Relaxed structures: Fm-3m Rh(111) on Fd-3m ZrMo2(111)

4 cells of Rh(111) on 1 of ZrMo2(111), with [01-1] along [10-1]; the film is strained by +0.0% and +0.0% in the plane and +0.2% along its normal. The learned potential PET-MAD placed the film on the substrate, for up to three pairs of terminations. DFT then relaxed up to 6 Å on each side of the interface, with the rest of the substrate held and the rest of the film rigid, and the same atoms of each slab alone.

The interface (Mo12Rh24Zr6), relaxed in r2SCAN+rVV10:
42
Lattice="5.3648 0 0 -2.6824 4.6461 0 0 0 38.4" pbc="T T F"
Zr 2.689 1.557 7.109
Mo -2.678 4.645 7.583
Zr 0.008 3.098 8.049
Mo 1.349 0.776 9.648
Mo 2.687 3.094 9.65
Mo 4.027 0.776 9.652
Zr 0.002 3.099 11.281
Mo 2.683 1.549 11.808
Zr 0 0 12.361
Mo 2.68 0.008 14.009
Mo 1.345 2.321 14.002
Mo 4.016 2.322 14.009
Zr 5.362 0.003 15.622
Mo -0.003 3.1 16.148
Zr 2.678 1.552 16.784
Mo -0.001 1.51 18.32
Mo -1.385 3.898 18.324
Mo 1.376 3.894 18.32
Rh 1.361 0.796 20.433
Rh 3.992 0.795 20.429
Rh 2.676 3.075 20.435
Rh -0.006 3.104 20.458
Rh -0.009 1.547 22.668
Rh 2.675 1.556 22.686
Rh -1.358 3.885 22.674
Rh 1.341 3.886 22.668
Rh 2.676 0.002 24.846
Rh -1.342 2.334 24.846
Rh 1.333 2.332 24.843
Rh 5.358 0.008 24.854
Rh 1.336 0.781 27.039
Rh 4.019 0.781 27.039
Rh -0.005 3.104 27.039
Rh 2.677 3.104 27.039
Rh -0.003 1.552 29.206
Rh 2.679 1.552 29.206
Rh -1.344 3.875 29.206
Rh 1.338 3.875 29.206
Rh -0.002 0.005 31.345
Rh 2.68 0.005 31.345
Rh -1.343 2.328 31.345
Rh 1.339 2.328 31.345

The strained slab of Fm-3m Rh(111) alone (Rh24), relaxed in r2SCAN+rVV10:
24
Lattice="5.3648 0 0 -2.6824 4.6461 0 0 0 24" pbc="T T F"
Rh 1.346 0.78 6.593
Rh 4.028 0.78 6.593
Rh 0.003 3.103 6.593
Rh 2.687 3.104 6.594
Rh 0.002 1.554 8.733
Rh 2.684 1.554 8.733
Rh -1.339 3.878 8.733
Rh 1.342 3.878 8.733
Rh 0.002 0.007 10.898
Rh 2.684 0.008 10.899
Rh -1.34 2.33 10.898
Rh 1.344 2.33 10.899
Rh 1.344 0.783 13.101
Rh 4.026 0.783 13.101
Rh 0.003 3.106 13.101
Rh 2.685 3.106 13.101
Rh 0.005 1.553 15.267
Rh 2.687 1.553 15.267
Rh -1.336 3.876 15.267
Rh 1.346 3.876 15.267
Rh 0.005 0.006 17.407
Rh 2.688 0.006 17.407
Rh -1.336 2.329 17.407
Rh 1.347 2.329 17.407

The interface (Mo12Rh24Zr6), relaxed in r2SCAN+rVV10:
42
Lattice="5.3648 0 0 -2.6824 4.6461 0 0 0 38.4" pbc="T T F"
Mo 1.292 0.746 7.241
Mo 4.067 0.745 7.236
Mo 2.677 3.151 7.249
Zr -0.001 3.099 8.693
Mo 2.682 1.55 9.278
Zr 5.362 0.002 9.834
Mo -1.34 2.323 11.428
Mo 1.339 2.323 11.428
Mo -0.002 4.641 11.425
Zr 0 0 13.071
Mo 0.001 3.095 13.614
Zr 2.683 1.547 14.162
Mo 0.007 1.536 15.792
Mo -1.342 3.871 15.789
Mo 1.354 3.87 15.792
Zr 2.696 1.539 17.51
Mo -2.669 4.637 18.024
Zr 0.016 3.086 18.296
Rh 1.365 0.79 20.099
Rh 4.009 0.785 20.091
Rh 2.683 3.071 20.099
Rh -0.003 3.101 20.627
Rh -2.669 4.64 22.455
Rh 2.693 0.037 22.583
Rh 1.38 2.302 22.577
Rh 3.999 2.298 22.583
Rh 0.003 1.54 24.714
Rh -1.342 3.875 24.715
Rh 1.352 3.877 24.714
Rh 2.684 1.55 24.751
Rh 1.346 0.774 26.915
Rh 4.028 0.774 26.915
Rh 0.005 3.098 26.915
Rh 2.687 3.098 26.915
Rh -1.339 2.32 29.082
Rh 1.344 2.32 29.082
Rh -2.68 4.643 29.082
Rh 0.002 4.643 29.082
Rh 0.004 1.546 31.221
Rh 2.687 1.546 31.221
Rh -1.337 3.869 31.221
Rh 1.346 3.869 31.221

The interface (Mo12Rh24Zr6), relaxed in r2SCAN+rVV10:
42
Lattice="5.3648 0 0 -2.6824 4.6461 0 0 0 38.4" pbc="T T F"
Mo -0.004 0.011 7.043
Zr 0.005 3.111 7.457
Mo 1.358 0.786 8.941
Mo 4.015 0.787 8.946
Mo 2.686 3.085 8.943
Zr 0.001 3.102 10.575
Mo 2.684 1.551 11.103
Zr 0.001 0.002 11.676
Mo 2.682 0 13.294
Mo -1.341 2.323 13.294
Mo 1.341 2.323 13.294
Zr 0 0.001 14.972
Mo -0.002 3.1 15.512
Zr 2.684 1.549 15.896
Mo 0.002 1.516 17.744
Mo -1.369 3.893 17.748
Mo 1.373 3.894 17.742
Zr 2.685 1.554 18.723
Rh 0.001 3.104 20.009
Rh 1.26 0.736 20.523
Rh 4.096 0.74 20.529
Rh 2.681 3.199 20.522
Rh -0.01 1.591 22.687
Rh 2.666 1.566 22.683
Rh -1.325 3.87 22.687
Rh 1.307 3.871 22.687
Rh -0.007 0.013 24.858
Rh 2.676 0.015 24.865
Rh 1.338 2.334 24.863
Rh 4.014 2.334 24.865
Rh 1.333 0.788 27.054
Rh 4.015 0.788 27.054
Rh -0.008 3.111 27.054
Rh 2.674 3.111 27.054
Rh -0.006 1.558 29.221
Rh 2.676 1.558 29.221
Rh -1.347 3.881 29.221
Rh 1.335 3.881 29.221
Rh -0.006 0.011 31.361
Rh 2.677 0.011 31.361
Rh -1.347 2.334 31.361
Rh 1.336 2.334 31.361
